Relaxed structures: ZnIn3AsTe4

In ZnIn3AsTe4, every In atom was replaced by Al, Sc or Ga. Each began in the structure of ZnIn3AsTe4, and the atoms and the lattice relaxed within its symmetry.

ZnIn3AsTe4 (P1), relaxed in r2SCAN (VASP):
18
Lattice="-3.1045 6.9266 -0.0006 3.1022 -0.0037 -6.9186 -9.3047 -6.9309 -0.0061" pbc="T T T"
In -3.067 -0.042 -6.902
Te -4.819 -2.129 -6.14
Te -1.659 4.843 -6.008
In 0.121 2.64 -5.622
In -6.142 2.717 -5.554
Te -7.619 0.424 -4.787
Te -1.448 0.491 -4.674
Te -4.421 3.48 -3.462
Te -7.677 -3.333 -3.42
In -9.305 1.336 -2.681
Zn -3.001 1.355 -2.64
Te -4.67 -0.698 -2.271
Te -10.89 -0.92 -2.188
In -6.209 4.065 -1.385
Zn -9.327 -2.954 -1.349
As -1.532 2.11 -0.822
As -7.717 2.008 -0.674
In -0.073 0.076 -0.08

ZnIn3AsTe4 (P1), relaxed in PBEsol (VASP):
18
Lattice="-3.0562 6.8414 0.0002 3.0552 -0.0038 -6.8338 -9.1701 -6.8502 -0.009" pbc="T T T"
In -3.009 -0.056 -6.804
Te -4.805 -2.084 -6.013
Te -1.693 4.802 -5.873
In 0.107 2.625 -5.546
In -6.065 2.688 -5.472
Te -7.454 0.351 -4.709
Te -1.37 0.425 -4.591
Te -7.522 -3.239 -3.394
Te -4.297 3.482 -3.44
In -9.18 1.301 -2.666
Zn -2.966 1.317 -2.634
Te -4.649 -0.702 -2.305
Te -10.78 -0.944 -2.211
In -6.105 4.028 -1.38
Zn -9.17 -2.9 -1.338
As -1.51 2.094 -0.829
As -7.603 1.98 -0.669
In -0.071 0.067 -0.057

ZnAl3AsTe4 (P1), relaxed in PBEsol (VASP):
18
Lattice="-2.9407 6.5726 -0.001 2.9504 0.0022 -6.5774 -8.8531 -6.5942 -0.0018" pbc="T T T"
Te -4.498 -1.978 -5.77
Te -1.502 4.558 -5.78
Al 0.124 2.481 -5.339
Al -5.827 2.586 -5.299
Te -7.246 0.457 -4.543
Te -1.35 0.458 -4.545
Te -7.269 -3.191 -3.332
Te -4.292 3.336 -3.295
Zn -2.867 1.24 -2.507
Al -8.82 1.305 -2.544
Te -10.374 -0.761 -2.085
Te -4.517 -0.782 -2.119
Zn -8.868 -2.804 -1.262
Al -5.929 3.813 -1.293
As -1.444 1.926 -0.675
As -7.343 1.888 -0.63
Al -5.871 -0.026 -0.002
Al -0.036 0.063 -0.039

ZnSc3AsTe4 (P1), relaxed in PBEsol (VASP):
18
Lattice="-3.0834 6.8684 0.014 3.1051 -0.0075 -6.8655 -9.228 -6.8665 0.0285" pbc="T T T"
Sc -3.039 -0.043 -6.836
Te -4.721 -2.124 -6.07
Te -1.638 4.823 -5.981
Sc -6.052 2.681 -5.497
Sc 0.093 2.653 -5.524
Te -7.53 0.427 -4.75
Te -1.464 0.537 -4.632
Te -4.41 3.46 -3.408
Te -7.611 -3.323 -3.341
Sc -9.182 1.326 -2.674
Zn -2.935 1.39 -2.552
Te -10.75 -0.89 -2.156
Te -4.611 -0.665 -2.199
Sc -6.187 4.032 -1.363
Zn -9.285 -2.972 -1.283
As -7.66 1.992 -0.657
As -1.512 2.045 -0.687
Sc -0.023 0.009 -0.115

ZnGa3AsTe4 (P1), relaxed in PBEsol (VASP):
18
Lattice="-2.9227 6.547 0.0011 2.9335 0.0006 -6.5514 -8.8108 -6.5739 -0.0071" pbc="T T T"
Ga -2.904 -0.029 -6.548
Te -4.495 -1.97 -5.733
Te -1.515 4.542 -5.726
Ga 0.126 2.473 -5.331
Ga -5.801 2.568 -5.273
Te -7.19 0.423 -4.515
Te -1.315 0.43 -4.525
Te -7.217 -3.169 -3.338
Te -4.251 3.33 -3.281
Zn -2.864 1.211 -2.517
Ga -8.771 1.294 -2.534
Te -10.346 -0.762 -2.086
Te -4.518 -0.794 -2.129
Zn -8.808 -2.773 -1.272
Ga -5.895 3.797 -1.28
As -1.437 1.934 -0.699
As -7.302 1.876 -0.623
Ga -0.05 0.073 -0.021

ZnGa3AsTe4 (P1), held on the lattice of ZnIn3AsTe4, relaxed in r2SCAN (VASP):
18
Lattice="-3.1045 6.9266 -0.0007 3.1024 -0.0035 -6.9189 -9.3059 -6.9314 -0.0062" pbc="T T T"
Te -4.578 -2.13 -6.209
Te -1.446 4.756 -6.247
Ga 0.146 2.582 -5.666
Ga -6.132 2.695 -5.607
Te -1.558 0.662 -4.853
Te -7.769 0.639 -4.822
Te -7.773 -3.508 -3.475
Te -4.683 3.364 -3.421
Zn -3.023 1.344 -2.602
Ga -9.28 1.424 -2.645
Te -4.617 -0.8 -2.082
Te -10.783 -0.712 -2.015
Zn -9.328 -2.977 -1.291
Ga -6.259 3.977 -1.324
As -7.73 1.993 -0.663
As -1.524 2.03 -0.71
Ga -0.057 0.12 -0.069
Ga -6.174 0.006 -0.041

ZnGa3AsTe4 (P1), held on the lattice of ZnIn3AsTe4, relaxed in PBEsol (VASP):
18
Lattice="-3.0562 6.8415 0.0002 3.0552 -0.0038 -6.8339 -9.1701 -6.8502 -0.009" pbc="T T T"
Te -4.561 -2.093 -6.089
Te -1.467 4.712 -6.119
Ga 0.139 2.561 -5.588
Ga -6.046 2.663 -5.531
Te -7.614 0.576 -4.75
Te -1.496 0.6 -4.766
Te -7.621 -3.417 -3.445
Te -4.564 3.356 -3.392
Zn -2.983 1.307 -2.583
Ga -9.143 1.394 -2.624
Te -4.591 -0.799 -2.105
Te -10.66 -0.732 -2.043
Zn -9.18 -2.916 -1.29
Ga -6.159 3.941 -1.317
As -7.614 1.966 -0.655
As -1.499 2.017 -0.716
Ga -0.055 0.109 -0.059
Ga -6.083 -0.003 -0.027
